Relaxed point defects in V4SiC2 (Cmcm)

Each is one defect in a periodic cell, named by the atoms that it adds and removes. Nearby atoms may have rearranged, and its site needn't be the most stable one. Unless it was free, the lattice is the bulk crystal's, which may come from another functional.

One interstitial Cu atom (C20CuSi10V40), relaxed in r2SCAN with the lattice free:
71
Lattice="7.5922 -4.9224 -0.0048 7.5898 4.9186 0.03 0.0172 0.036 10.3779" pbc="T T T"
V 6.048 0.002 0.028
V 12.151 0.005 0.024
C 4.562 -1.347 0.641
C 7.553 -1.275 0.647
C 10.68 -1.267 0.638
C 9.121 3.509 0.602
C 6.056 3.579 0.602
V 6.075 -2.574 1.127
Cu 1.141 0.395 1.143
V 4.556 2.345 1.128
V 7.574 2.31 1.099
V 10.649 2.277 1.119
V 9.134 -2.297 1.177
V 4.512 -0.783 2.602
V 13.747 -0.793 2.587
V 7.573 -0.741 2.621
V 10.666 -0.721 2.622
Si 6.044 1.087 2.599
Si 9.111 1.103 2.627
Si 12.206 1.075 2.621
Si 2.911 1.056 2.665
V 9.221 3.736 2.74
Si 7.655 -3.78 2.85
V 6.056 -2.504 4.097
V 7.582 2.31 4.121
V 10.659 2.291 4.138
V 4.553 2.368 4.074
V 9.126 -2.427 4.157
C 4.535 -1.301 4.566
C 7.573 -1.256 4.591
C 10.677 -1.268 4.579
C 6.086 3.602 4.56
C 9.11 3.554 4.691
V 7.612 -4.888 5.197
V 3.01 0.024 5.203
V 6.054 0.028 5.223
V 9.118 0.033 5.249
V 12.188 0.018 5.231
C 6.088 -3.536 5.801
C 9.111 -3.538 5.833
C 4.536 1.363 5.818
C 7.586 1.34 5.86
C 10.654 1.335 5.884
V 4.553 -2.298 6.317
V 7.589 -2.282 6.328
V 10.644 -2.292 6.323
V 6.063 2.589 6.304
V 9.124 2.552 6.354
Si 7.575 3.864 7.719
Si 3.027 -1.02 7.773
Si 6.06 -1.038 7.778
Si 9.122 -1.043 7.803
Si 12.176 -1.049 7.77
V 4.544 0.842 7.78
V 7.582 0.798 7.797
V 10.658 0.794 7.808
V 1.509 0.876 7.806
V 13.655 0.882 7.775
V 4.564 -2.305 9.235
V 6.071 2.569 9.225
V 9.114 2.603 9.237
V 7.601 -2.254 9.279
V 10.626 -2.291 9.277
C 6.07 -3.527 9.723
C 7.591 1.356 9.736
C 10.653 1.362 9.738
C 9.092 -3.517 9.782
C 4.544 1.36 9.757
V 14.95 -0.105 9.915
V 3.139 -0.04 10.221
V 9.128 0.08 10.328
